Relaxed surfaces of SbNTi3 (Pm-3m)

Miller indices refer to the conventional cell with roughly a = 4.2 Å. A slab's termination, or an adsorbate's site, needn't be the most stable one. Unless it was free, the lattice is the bulk crystal's, which may come from another functional.

A (310) slab (16 N, 16 Sb and 48 Ti atoms, net moment 37.8 μB), relaxed in r2SCAN with the first 36 atoms held:
80
Lattice="8.4003 0 0 0 13.2821 0 0 0 25.3257" pbc="T T F"
Ti 0 3.985 10.671
N 2.1 3.985 10.671
Ti 4.2 3.985 10.671
N 6.3 3.985 10.671
Sb 0 10.626 10.671
Sb 4.2 10.626 10.671
Ti 2.1 1.992 11.335
Ti 6.3 1.992 11.335
Ti 2.1 8.633 11.335
Ti 6.3 8.633 11.335
Ti 0 0 11.999
N 2.1 0 11.999
Ti 4.2 0 11.999
N 6.3 0 11.999
Sb 0 6.641 11.999
Sb 4.2 6.641 11.999
Ti 2.1 4.649 12.663
Ti 6.3 4.649 12.663
Ti 2.1 11.29 12.663
Ti 6.3 11.29 12.663
Sb 0 2.656 13.327
Sb 4.2 2.656 13.327
Ti 0 9.297 13.327
N 2.1 9.297 13.327
Ti 4.2 9.297 13.327
N 6.3 9.297 13.327
Ti 2.1 0.664 13.991
Ti 6.3 0.664 13.991
Ti 2.1 7.305 13.991
Ti 6.3 7.305 13.991
Ti 0 5.313 14.655
N 2.1 5.313 14.655
Ti 4.2 5.313 14.655
N 6.3 5.313 14.655
Sb 0 11.954 14.655
Sb 4.2 11.954 14.655
Ti 2.1 0.479 7.604
Ti 6.3 7.069 7.675
Sb 0.024 5.337 8.008
Sb 4.177 5.337 8.008
N 2.1 11.861 7.996
N 6.3 11.733 8.117
Ti 4.26 11.993 8.189
Ti 8.34 11.993 8.189
Ti 6.3 9.832 8.669
Ti 2.1 3.456 8.763
Ti 6.3 3.558 8.782
Ti 2.1 10.035 8.921
Sb 4.231 1.394 9.245
Sb 8.37 1.394 9.245
N 2.1 8.03 9.203
Ti 0.083 7.949 9.392
Ti 4.117 7.949 9.392
N 6.3 7.927 9.374
Ti 2.1 6.07 9.941
Ti 6.3 12.678 10.006
Ti 6.3 5.991 10.125
Ti 2.1 12.664 10.055
Ti 2.1 3.306 15.2
Ti 2.1 9.901 15.32
Ti 6.3 9.916 15.271
Ti 6.3 3.228 15.384
Ti 4.283 1.348 15.934
Ti 8.317 1.348 15.934
N 2.1 1.371 15.952
N 6.3 1.267 16.122
Sb 0.03 7.903 16.081
Sb 4.17 7.903 16.081
Ti 6.3 12.544 16.404
Ti 2.1 5.74 16.544
Ti 6.3 5.841 16.563
Ti 2.1 12.747 16.656
Ti 0.06 10.586 17.137
Ti 4.14 10.586 17.137
N 2.1 10.847 17.209
Sb 4.224 3.96 17.318
Sb 8.377 3.96 17.318
N 6.3 10.719 17.33
Ti 2.1 2.228 17.651
Ti 6.3 8.819 17.722

A (111) slab (10 N, 10 Sb and 30 Ti atoms, net moment 27.4 μB), relaxed in r2SCAN with the first 12 atoms held:
50
Lattice="5.9399 0 0 0 10.2883 0 0 0 26.8248" pbc="T T F"
N 0 3.429 12.2
N 2.97 8.574 12.2
Ti 0 1.715 13.412
Sb 2.97 1.715 13.412
Ti 1.485 4.287 13.412
Ti 4.455 4.287 13.412
Sb 0 6.859 13.412
Ti 2.97 6.859 13.412
Ti 1.485 9.431 13.412
Ti 4.455 9.431 13.412
N 0 0 14.625
N 2.97 5.144 14.625
N 0 0.027 7.764
Sb 0 3.527 8.437
Ti 1.524 0.941 8.49
Ti 4.415 0.941 8.49
Sb 2.97 8.514 8.45
Ti 2.97 3.423 8.639
Ti 1.458 6.069 8.672
Ti 4.482 6.069 8.672
Ti 0 8.634 8.65
N 2.97 1.709 9.764
N 0 6.902 9.827
Ti 2.97 10.229 10.908
Sb 0 0.002 11.018
Ti 1.464 2.542 10.994
Ti 4.476 2.542 10.994
Ti 0 5.117 10.97
Sb 2.97 5.122 10.964
Ti 1.509 7.678 11.038
Ti 4.431 7.678 11.038
Ti 1.464 0.887 15.831
Ti 4.476 0.887 15.831
Sb 0 3.427 15.807
Ti 1.509 6.04 15.787
Ti 4.431 6.04 15.787
Ti 2.97 3.488 15.917
Ti 0 8.6 15.854
Sb 2.97 8.596 15.861
N 0 6.816 16.998
N 2.97 1.72 17.061
Ti 2.97 0.006 18.186
Ti 0 5.084 18.175
Ti 1.458 7.649 18.153
Ti 4.482 7.649 18.153
Ti 1.524 2.488 18.334
Ti 4.415 2.488 18.334
Sb 2.97 5.204 18.374
Sb 0 10.191 18.388
N 0 3.403 19.061

A (110) slab (4 N, 4 Sb and 12 Ti atoms, net moment 3.6 μB), relaxed in r2SCAN with the first 8 atoms held:
20
Lattice="4.2002 0 0 0 5.9399 0 0 0 26.5799" pbc="T T F"
Sb 0 0 11.805
Ti 0 2.97 11.805
N 2.1 2.97 11.805
Ti 2.1 1.485 13.29
Ti 2.1 4.455 13.29
Ti 0 0 14.775
N 2.1 0 14.775
Sb 0 2.97 14.775
Ti 2.1 4.658 7.79
Sb 0 3.199 8.827
N 2.1 0.241 8.873
Ti 0 0.301 9.013
Ti 2.1 1.768 10.165
Ti 2.1 4.629 10.454
Ti 2.1 1.659 16.126
Ti 2.1 4.738 16.415
Ti 0 3.271 17.567
N 2.1 3.211 17.706
Sb 0 0.229 17.753
Ti 2.1 1.688 18.79
